Relaxed structures: R-3 ZnTiO3(0001) on Fm-3m Mg2Si(111)

3 cells of ZnTiO3(0001) on 4 of Mg2Si(111), with [01-10] along [10-1]; the film is strained by +1.8% and +1.8% in the plane and −1.3% along its normal. The learned potential PET-MAD placed the film on the substrate, for up to three pairs of terminations. DFT then relaxed up to 6 Å on each side of the interface, with the rest of the substrate held and the rest of the film rigid, and the same atoms of each slab alone.

The interface (56 Mg, 72 O, 28 Si, 24 Ti and 24 Zn atoms), relaxed in r2SCAN+rVV10:
204
Lattice="8.9404 0 0 -4.4702 7.7426 0 0 0 56" pbc="T T F"
Mg 0 2.584 7.195
Mg 4.47 2.584 7.195
Mg -2.235 6.455 7.195
Mg 2.235 6.455 7.195
Si 0 0.001 7.874
Si 4.47 0.001 7.874
Si -2.235 3.872 7.874
Si 2.235 3.872 7.874
Mg 2.236 1.291 8.865
Mg 6.707 1.291 8.865
Mg 0.001 5.162 8.865
Mg 4.472 5.162 8.865
Mg 0.001 0.001 10.644
Mg 4.471 0.001 10.644
Mg -2.234 3.872 10.644
Mg 2.236 3.872 10.644
Si 2.236 1.291 11.577
Si 6.706 1.291 11.577
Si 0 5.162 11.577
Si 4.471 5.162 11.577
Mg 0 2.581 12.473
Mg 4.47 2.581 12.473
Mg -2.235 6.452 12.473
Mg 2.235 6.452 12.473
Mg 2.235 1.29 14.298
Mg 6.705 1.29 14.298
Mg 0 5.162 14.298
Mg 4.47 5.162 14.298
Si 0 2.581 15.21
Si 4.47 2.581 15.21
Si -2.235 6.452 15.21
Si 2.235 6.452 15.21
Mg 0 0 16.123
Mg 4.47 0 16.123
Mg -2.235 3.871 16.123
Mg 2.235 3.871 16.123
Mg 0 2.581 17.948
Mg 4.47 2.581 17.948
Mg -2.235 6.452 17.948
Mg 2.235 6.452 17.948
Si 0 0 18.86
Si 4.47 0 18.86
Si -2.235 3.871 18.86
Si 2.235 3.871 18.86
Mg 2.235 1.29 19.773
Mg 6.705 1.29 19.773
Mg 0 5.162 19.773
Mg 4.47 5.162 19.773
Mg 0 0 21.597
Mg 4.47 0 21.597
Mg -2.235 3.871 21.597
Mg 2.235 3.871 21.597
Si 2.235 1.29 22.51
Si 6.705 1.29 22.51
Si 0 5.162 22.51
Si 4.47 5.162 22.51
Mg 0 2.581 23.422
Mg 4.47 2.581 23.422
Mg -2.235 6.452 23.422
Mg 2.235 6.452 23.422
Mg 2.235 1.29 25.247
Mg 6.705 1.29 25.247
Mg 0 5.162 25.247
Mg 4.47 5.162 25.247
Si -2.205 6.452 26.125
Si -0.019 2.544 26.171
Si 4.469 2.569 26.169
Si 2.248 6.44 26.17
Mg 4.543 0.014 27.066
Mg 2.197 3.847 27.066
Mg 6.7 3.858 27.069
Mg 4.493 7.69 27.062
Mg -1.991 6.407 28.763
Mg -0.062 2.42 28.935
Mg 4.464 2.675 28.926
Mg 2.24 6.342 28.989
Si 2.175 3.725 29.712
Si 6.702 3.851 29.794
Si 4.584 7.452 29.792
Si 0.095 7.729 29.845
Mg 2.294 1.207 30.731
Mg 0.062 4.521 31.015
Zn -2.998 5.792 31.096
Mg 5.824 1.929 31.538
Zn -0.25 0.937 31.767
Mg 3.169 5.009 31.798
Zn -0.097 7.105 32.161
O 1.582 0.931 32.721
O 1.536 6 32.844
O -1.84 6.078 32.815
O 7.076 0.922 32.857
O -0.106 3.861 32.886
O 4.294 6.324 32.892
O 4.399 1.221 32.965
O 5.973 3.338 33.011
O 2.701 3.569 33.052
Ti 2.8 1.908 33.783
Ti -1.652 4.368 33.764
Ti 2.814 7.047 33.841
Ti 1.302 4.422 34.228
Ti -3.123 6.979 34.152
Ti 5.767 1.911 34.367
O 8.757 0.012 35.013
O 2.694 0.235 35.028
O -2.996 5.349 35.046
O 5.954 0.156 35.105
O 1.466 2.723 35.085
O -0.235 5.152 35.091
O 2.679 5.461 35.121
O 4.239 2.564 35.186
O 7.212 2.862 35.153
Zn 4.283 4.48 35.848
Zn -0.146 1.827 35.878
Zn -0.195 7.005 35.866
Zn 2.811 1.845 36.716
Zn -1.652 4.42 36.702
Zn 2.789 6.991 36.731
O 4.394 0.848 37.474
O 1.157 0.958 37.475
O 7.341 1.127 37.474
O -0.076 3.429 37.474
O 5.627 3.539 37.475
O 2.871 3.708 37.474
O 4.394 6.01 37.474
O 1.157 6.12 37.475
O -1.599 6.288 37.474
Ti 5.787 1.838 38.279
Ti 1.317 4.419 38.279
Ti -3.153 7 38.279
Ti -0.173 1.838 38.833
Ti 4.297 4.419 38.833
Ti -0.173 7 38.833
O -0.012 0.137 39.637
O 5.689 0.247 39.637
O 7.213 2.548 39.637
O 4.458 2.717 39.637
O 1.219 2.828 39.637
O 2.743 5.129 39.637
O -0.012 5.298 39.637
O 5.689 5.409 39.637
O -1.727 7.71 39.637
Zn 2.807 1.838 40.429
Zn -1.663 4.418 40.429
Zn 2.807 6.999 40.429
Zn 5.787 1.838 41.23
Zn 1.317 4.419 41.23
Zn -3.153 7 41.23
O 7.374 0.848 42.022
O 4.137 0.958 42.023
O 1.381 1.127 42.022
O 2.904 3.429 42.022
O -0.333 3.539 42.023
O 5.851 3.708 42.022
O -1.566 6.01 42.022
O 4.137 6.12 42.023
O 1.381 6.288 42.022
Ti -0.173 1.838 42.827
Ti 4.297 4.419 42.827
Ti -0.173 7 42.827
Ti 2.807 1.838 43.381
Ti -1.663 4.419 43.381
Ti 2.807 7 43.381
O 2.968 0.137 44.184
O 8.669 0.247 44.185
O 1.253 2.548 44.185
O -1.503 2.717 44.184
O 4.199 2.828 44.185
O 5.723 5.129 44.185
O 2.968 5.298 44.184
O -0.271 5.409 44.185
O 1.253 7.71 44.185
Zn 5.787 1.837 44.987
Zn 1.317 4.418 44.987
Zn -3.153 6.999 44.987
Zn -0.172 1.84 45.747
Zn 4.298 4.421 45.747
Zn -0.172 7.002 45.747
O 1.411 0.87 46.575
O 7.137 0.956 46.575
O 4.352 1.117 46.573
O 2.667 3.537 46.575
O 5.881 3.451 46.575
O -0.119 3.698 46.573
O 1.411 6.032 46.575
O -1.804 6.118 46.575
O 4.352 6.279 46.573
Ti 2.809 1.839 47.426
Ti -1.661 4.42 47.426
Ti 2.809 7 47.426
Ti 5.789 1.839 47.922
Ti 1.319 4.42 47.922
Ti -3.151 7.001 47.922
O 2.698 0.229 48.713
O 5.94 0.163 48.716
O 4.259 2.547 48.717
O 1.47 2.743 48.716
O 7.168 2.81 48.713
O -0.211 5.128 48.717
O -3 5.324 48.716
O 2.698 5.391 48.713
O 4.259 7.708 48.717
Zn -0.17 1.837 48.91
Zn 4.3 4.418 48.91
Zn -0.17 6.999 48.91

The strained slab of R-3 ZnTiO3(0001) alone (72 O, 24 Ti and 24 Zn atoms), relaxed in r2SCAN+rVV10:
120
Lattice="8.9404 0 0 -4.4702 7.7426 0 0 0 30.24" pbc="T T F"
Zn -0.14 1.732 7.046
Zn 4.33 4.313 7.046
Zn -0.14 6.894 7.046
O 1.462 0.764 7.236
O 7.161 0.83 7.236
O 4.368 1.022 7.236
O 5.932 3.345 7.236
O 2.691 3.41 7.236
O -0.102 3.603 7.236
O 1.462 5.926 7.236
O -1.779 5.991 7.236
O 4.368 6.184 7.236
Ti 2.84 1.732 8.03
Ti -1.63 4.313 8.03
Ti 2.84 6.894 8.03
Ti 5.82 1.732 8.511
Ti 1.35 4.313 8.511
Ti -3.12 6.894 8.511
O 5.965 0.034 9.372
O 2.748 0.126 9.371
O 4.277 2.457 9.371
O 1.494 2.615 9.372
O 7.218 2.707 9.371
O -0.193 5.038 9.371
O -2.976 5.196 9.372
O 2.748 5.288 9.371
O 4.277 7.618 9.371
Zn -0.141 1.733 10.209
Zn 4.33 4.314 10.209
Zn -0.141 6.895 10.209
Zn 2.839 1.734 10.961
Zn -1.631 4.315 10.961
Zn 2.839 6.896 10.961
O 4.426 0.744 11.765
O 1.188 0.854 11.765
O 7.372 1.023 11.765
O -0.044 3.325 11.765
O 5.658 3.435 11.765
O 2.902 3.604 11.765
O 4.426 5.906 11.765
O 1.188 6.016 11.765
O -1.568 6.185 11.765
Ti 5.819 1.734 12.57
Ti 1.348 4.315 12.57
Ti -3.122 6.896 12.57
Ti -0.142 1.734 13.124
Ti 4.328 4.315 13.124
Ti -0.142 6.896 13.124
O 0.019 0.033 13.927
O 5.721 0.143 13.928
O 7.245 2.445 13.928
O 4.489 2.614 13.927
O 1.25 2.724 13.928
O 2.775 5.025 13.928
O 0.019 5.195 13.927
O 5.721 5.305 13.928
O -1.696 7.606 13.928
Zn 2.838 1.734 14.72
Zn -1.632 4.315 14.72
Zn 2.838 6.895 14.72
Zn 5.819 1.734 15.521
Zn 1.348 4.315 15.521
Zn -3.122 6.896 15.521
O 7.406 0.744 16.313
O 4.168 0.854 16.313
O 1.412 1.023 16.312
O 2.936 3.325 16.313
O -0.302 3.435 16.313
O 5.882 3.604 16.312
O -1.535 5.906 16.313
O 4.168 6.016 16.313
O 1.412 6.185 16.312
Ti -0.142 1.734 17.117
Ti 4.328 4.315 17.117
Ti -0.142 6.896 17.117
Ti 2.839 1.734 17.672
Ti -1.632 4.315 17.672
Ti 2.839 6.896 17.672
O 2.999 0.033 18.475
O 8.701 0.143 18.476
O 1.284 2.445 18.476
O -1.471 2.614 18.475
O 4.231 2.724 18.476
O 5.755 5.025 18.476
O 2.999 5.195 18.475
O -0.24 5.305 18.476
O 1.285 7.606 18.476
Zn 5.819 1.734 19.278
Zn 1.349 4.314 19.278
Zn -3.122 6.895 19.278
Zn -0.14 1.736 20.037
Zn 4.33 4.317 20.037
Zn -0.14 6.898 20.037
O 1.442 0.766 20.866
O 7.168 0.853 20.866
O 4.383 1.013 20.864
O 5.912 3.347 20.866
O 2.698 3.433 20.866
O -0.087 3.594 20.864
O 1.442 5.928 20.866
O -1.772 6.014 20.866
O 4.383 6.175 20.864
Ti 2.841 1.735 21.716
Ti -1.63 4.316 21.716
Ti 2.841 6.897 21.716
Ti 5.821 1.735 22.212
Ti 1.35 4.316 22.212
Ti -3.12 6.897 22.212
O 2.73 0.125 23.003
O 5.971 0.059 23.006
O 4.29 2.443 23.007
O 1.501 2.639 23.006
O 7.2 2.706 23.003
O -0.18 5.024 23.007
O -2.969 5.22 23.006
O 2.73 5.287 23.003
O 4.29 7.604 23.007
Zn -0.139 1.734 23.201
Zn 4.332 4.314 23.201
Zn -0.139 6.895 23.201
